Relaxed surfaces of InTlTe4Ca3 (P4/nmm)

Miller indices refer to the conventional cell with roughly a = 4.5 Å, c = 27.6 Å. A slab's termination, or an adsorbate's site, needn't be the most stable one. Unless it was free, the lattice is the bulk crystal's, which may come from another functional.

A (001) slab (6 Ca, 2 In, 8 Te and 2 Tl atoms), relaxed in r2SCAN with the first 10 atoms held:
18
Lattice="4.5302 0 0 0 4.5302 0 0 0 40.3165" pbc="T T F"
Te 1.133 1.133 13.436
Tl 3.398 3.398 13.666
Ca 1.133 1.133 16.772
Te 3.398 3.398 16.851
Te 1.133 1.133 19.994
Ca 3.398 3.398 20.032
Ca 1.133 1.133 23.186
Te 3.398 3.398 23.205
Te 1.133 1.133 26.374
Ca 3.398 3.398 26.393
Tl 1.133 1.133 6.555
Te 3.398 3.398 7.694
In 3.398 1.133 10.112
In 1.133 3.398 10.112
Te 3.398 3.398 29.549
Ca 1.133 1.133 29.604
Ca 3.398 3.398 32.646
Te 1.133 1.133 32.833

A (111) slab (24 Ca, 8 In, 32 Te and 8 Tl atoms), relaxed in r2SCAN with the first 28 atoms held:
72
Lattice="6.4067 0 0 3.2033 28.5829 0 0 0 27.1142" pbc="T T F"
Te 3.203 8.449 11.428
Ca 6.407 8.487 11.432
Ca 3.203 11.621 11.786
Te 6.407 11.64 11.788
In 4.805 27.506 11.966
In 8.008 27.506 11.966
Te 3.203 14.789 12.143
Ca 6.407 14.808 12.145
Ca 3.203 17.942 12.499
Te 6.407 17.98 12.503
Te 3.203 21.103 12.855
Ca 6.407 21.181 12.864
Tl 3.203 24.268 13.212
Te 6.407 24.496 13.238
Te 6.407 1.574 13.876
Tl 3.203 1.802 13.902
Ca 6.407 4.889 14.25
Te 3.203 4.967 14.259
Ca 3.203 8.128 14.615
Te 6.407 8.09 14.611
Te 3.203 11.281 14.971
Ca 6.407 11.262 14.969
In 4.805 27.147 15.149
In 8.008 27.147 15.149
Ca 3.203 14.449 15.328
Te 6.407 14.43 15.326
Te 3.203 17.621 15.686
Ca 6.407 17.583 15.682
Tl 3.203 2.933 6.496
Te 6.407 2.446 7.196
Te 3.203 5.803 7.817
Ca 6.407 5.656 8.033
Te 6.407 8.85 8.216
Ca 3.203 8.906 8.366
Te 3.203 12.044 8.558
In 1.605 0.239 8.69
In 4.802 0.239 8.69
Ca 6.407 12.002 8.722
Te 6.407 15.172 8.916
Ca 3.203 15.191 9.078
Te 3.203 18.361 9.279
Ca 6.407 18.307 9.437
Te 6.407 21.466 9.662
Ca 3.203 21.569 9.809
Tl 6.407 24.636 9.912
Te 3.203 24.851 9.911
Te 3.203 2.137 10.504
Tl 6.407 2.203 10.779
Ca 3.203 5.302 10.995
Te 6.407 5.315 11.11
Te 6.407 20.755 16.004
Ca 3.203 20.768 16.119
Tl 6.407 23.867 16.335
Te 3.203 23.933 16.61
Te 3.203 1.219 17.203
Tl 6.407 1.433 17.202
Ca 3.203 4.501 17.305
Te 6.407 4.603 17.453
Ca 6.407 7.763 17.677
Te 3.203 7.709 17.835
Ca 3.203 10.879 18.036
Te 6.407 10.898 18.198
Ca 6.407 14.068 18.392
In 4.802 25.831 18.424
In 8.012 25.831 18.424
Te 3.203 14.026 18.556
Ca 3.203 17.164 18.748
Te 6.407 17.22 18.899
Ca 6.407 20.414 19.082
Te 3.203 20.267 19.297
Te 6.407 23.623 19.918
Tl 3.203 23.137 20.618

A (113) slab (24 Ca, 8 In, 32 Te and 8 Tl atoms), relaxed in r2SCAN with the first 40 atoms held:
72
Lattice="6.4067 0 0 3.2033 29.9845 0 0 0 31.4004" pbc="T T F"
Te 3.203 6.343 12.646
Ca 6.407 6.379 12.658
Ca 6.407 16.419 12.673
Te 3.203 16.455 12.686
Te 3.203 29.089 13.579
Ca 3.203 9.367 13.669
Te 6.407 9.385 13.675
Te 6.407 19.432 13.693
Ca 3.203 19.507 13.718
Tl 6.407 29.307 13.652
In 4.805 25.878 14.183
In 8.008 25.878 14.183
Ca 6.407 2.265 14.648
Te 3.203 2.339 14.673
Te 3.203 12.386 14.691
Ca 6.407 12.405 14.697
Tl 6.407 22.449 14.714
Te 3.203 22.666 14.787
Te 6.407 5.317 15.68
Ca 3.203 5.352 15.693
Ca 3.203 15.392 15.708
Te 6.407 15.428 15.72
Te 6.407 28.063 16.613
Ca 6.407 8.34 16.703
Te 3.203 8.358 16.71
Te 3.203 18.405 16.727
Tl 3.203 28.28 16.687
Ca 6.407 18.48 16.752
In 4.805 24.851 17.217
In 8.008 24.851 17.217
Ca 3.203 1.238 17.682
Te 6.407 1.313 17.707
Ca 3.203 11.378 17.731
Te 6.407 11.36 17.725
Tl 3.203 21.422 17.748
Te 6.407 21.64 17.822
Te 3.203 4.29 18.715
Ca 6.407 4.326 18.727
Ca 6.407 14.365 18.742
Te 3.203 14.401 18.754
Te 6.407 1.907 6.949
Tl 3.203 1.779 7.24
Te 3.203 4.592 8.645
Ca 6.407 4.506 8.745
Tl 6.407 0.468 9.594
Te 6.407 7.524 9.617
Ca 3.203 7.477 9.774
Te 3.203 0.294 10.298
Te 3.203 10.499 10.62
Ca 6.407 10.428 10.767
In 4.749 27.854 11.135
In 8.064 27.854 11.135
Ca 3.203 3.326 11.549
Te 6.407 3.23 11.605
Te 6.407 13.477 11.604
Ca 3.203 13.41 11.785
Ca 3.203 7.335 19.615
Te 6.407 7.268 19.796
Te 6.407 17.515 19.795
Ca 3.203 17.419 19.851
In 4.861 22.875 20.265
In 7.952 22.875 20.265
Ca 6.407 10.317 20.633
Te 3.203 10.246 20.78
Te 3.203 20.451 21.103
Ca 3.203 13.267 21.627
Te 6.407 13.221 21.783
Tl 6.407 20.277 21.807
Ca 6.407 16.238 22.656
Te 3.203 16.153 22.755
Tl 3.203 18.965 24.161
Te 6.407 18.837 24.452

A (113) slab (36 Ca, 12 In, 48 Te and 12 Tl atoms), relaxed in r2SCAN with the first 40 atoms held:
108
Lattice="6.4067 0 0 3.2033 29.9845 0 0 0 37.4691" pbc="T T F"
Te 6.407 5.317 15.68
Ca 3.203 5.352 15.693
Ca 3.203 15.392 15.708
Te 6.407 15.428 15.72
Te 6.407 28.063 16.613
Ca 6.407 8.34 16.703
Te 3.203 8.358 16.71
Te 3.203 18.405 16.727
Tl 3.203 28.28 16.687
Ca 6.407 18.48 16.752
In 4.805 24.851 17.217
In 8.008 24.851 17.217
Ca 3.203 1.238 17.682
Te 6.407 1.313 17.707
Ca 3.203 11.378 17.731
Te 6.407 11.36 17.725
Tl 3.203 21.422 17.748
Te 6.407 21.64 17.822
Te 3.203 4.29 18.715
Ca 6.407 4.326 18.727
Ca 6.407 14.365 18.742
Te 3.203 14.401 18.754
Te 3.203 27.036 19.647
Ca 3.203 7.313 19.738
Te 6.407 7.331 19.744
Tl 6.407 27.253 19.721
Te 6.407 17.378 19.762
Ca 3.203 17.453 19.787
In 4.805 23.825 20.252
In 8.008 23.825 20.252
Ca 6.407 0.211 20.717
Te 3.203 0.286 20.742
Te 3.203 10.333 20.76
Ca 6.407 10.351 20.766
Tl 6.407 20.396 20.782
Te 3.203 20.613 20.856
Te 6.407 3.263 21.749
Ca 3.203 3.299 21.761
Ca 3.203 13.339 21.776
Te 6.407 13.375 21.789
Te 6.407 1.895 6.955
Tl 3.203 1.794 7.211
Te 3.203 4.618 8.624
Ca 6.407 4.536 8.697
Te 6.407 7.541 9.61
Tl 6.407 0.569 9.693
Ca 3.203 7.471 9.813
Te 3.203 0.277 10.178
Te 3.203 10.499 10.636
Ca 6.407 10.417 10.808
In 4.78 27.814 11.322
In 8.033 27.814 11.322
Ca 3.203 3.305 11.507
Te 6.407 3.299 11.574
Te 6.407 13.461 11.623
Ca 3.203 13.405 11.813
Ca 6.407 6.362 12.604
Te 3.203 16.464 12.628
Te 3.203 6.333 12.707
Ca 6.407 16.36 12.791
Te 3.203 29.287 13.511
Ca 3.203 9.38 13.658
Te 6.407 9.369 13.726
Te 6.407 19.407 13.676
Ca 3.203 19.396 13.768
Te 3.203 22.675 13.781
Tl 6.407 29.287 13.791
In 4.785 25.311 14.104
In 8.028 25.311 14.104
Te 3.203 2.302 14.631
Ca 6.407 2.318 14.607
Te 3.203 12.383 14.74
Ca 6.407 12.41 14.678
Tl 6.407 22.345 14.676
Te 3.203 6.309 22.729
Ca 6.407 6.281 22.791
Te 3.203 16.389 22.839
Tl 3.203 26.33 22.793
Ca 6.407 16.373 22.862
In 4.825 23.365 23.365
In 7.988 23.365 23.365
Te 6.407 9.322 23.743
Tl 3.203 19.388 23.678
Te 6.407 26.001 23.688
Ca 6.407 29.28 23.701
Ca 3.203 9.311 23.811
Te 3.203 29.269 23.793
Te 6.407 19.389 23.958
Ca 6.407 2.331 24.678
Te 3.203 2.228 24.841
Te 3.203 12.358 24.762
Ca 6.407 12.329 24.865
Ca 3.203 5.286 25.657
Te 6.407 5.23 25.846
Te 6.407 15.393 25.895
Ca 3.203 15.387 25.962
In 4.83 20.861 26.147
In 7.983 20.861 26.147
Ca 6.407 8.274 26.661
Te 3.203 8.192 26.833
Te 3.203 18.414 27.291
Ca 3.203 11.221 27.656
Tl 6.407 18.122 27.776
Te 6.407 11.15 27.859
Te 3.203 14.073 28.845
Ca 6.407 14.155 28.772
Tl 3.203 16.897 30.258
Te 6.407 16.796 30.514

A (110) slab (24 Ca, 8 In, 32 Te and 8 Tl atoms), relaxed in r2SCAN with the first 36 atoms held:
72
Lattice="6.4067 0 0 0 28.4028 0 0 0 26.2317" pbc="T T F"
In 1.602 0 10.713
In 4.805 0 10.713
Te 3.203 2.848 12.315
Tl 0 3.078 12.315
Ca 3.203 6.184 12.315
Te 0 6.263 12.315
Ca 0 9.444 12.315
Te 3.203 9.406 12.315
Te 0 12.617 12.315
Ca 3.203 12.598 12.315
Ca 0 15.805 12.315
Te 3.203 15.786 12.315
Te 0 18.997 12.315
Ca 3.203 18.959 12.315
Te 3.203 22.14 12.315
Ca 0 22.219 12.315
Tl 3.203 25.325 12.315
Te 0 25.554 12.315
In 1.602 0 13.917
In 4.805 0 13.917
Te 0 2.848 15.518
Tl 3.203 3.078 15.518
Ca 0 6.184 15.518
Te 3.203 6.263 15.518
Te 0 9.406 15.518
Ca 3.203 9.444 15.518
Ca 0 12.598 15.518
Te 3.203 12.617 15.518
Te 0 15.786 15.518
Ca 3.203 15.805 15.518
Ca 0 18.959 15.518
Te 3.203 18.997 15.518
Te 0 22.14 15.518
Ca 3.203 22.219 15.518
Tl 0 25.325 15.518
Te 3.203 25.554 15.518
In 1.602 0 7.698
In 4.805 0 7.698
Te 0 2.898 8.74
Te 3.203 25.505 8.74
Tl 3.203 3.164 9.011
Tl 0 25.239 9.011
Te 3.203 6.316 9.097
Te 0 9.421 9.061
Te 3.203 12.628 9.062
Te 0 15.775 9.062
Te 3.203 18.982 9.061
Te 0 22.087 9.097
Ca 0 6.223 9.217
Ca 3.203 9.475 9.235
Ca 0 12.6 9.226
Ca 3.203 15.802 9.226
Ca 0 18.927 9.235
Ca 3.203 22.18 9.217
In 1.602 0 17.261
In 4.805 0 17.261
Ca 3.203 6.164 18.602
Ca 0 9.452 18.602
Ca 3.203 12.592 18.61
Ca 0 15.811 18.61
Ca 3.203 18.951 18.602
Ca 0 22.238 18.602
Te 0 6.273 18.734
Te 3.203 22.13 18.734
Tl 0 3.11 18.804
Te 3.203 9.399 18.764
Te 0 12.62 18.767
Te 3.203 15.782 18.767
Te 0 19.004 18.764
Tl 3.203 25.293 18.804
Te 3.203 2.841 18.873
Te 0 25.562 18.873
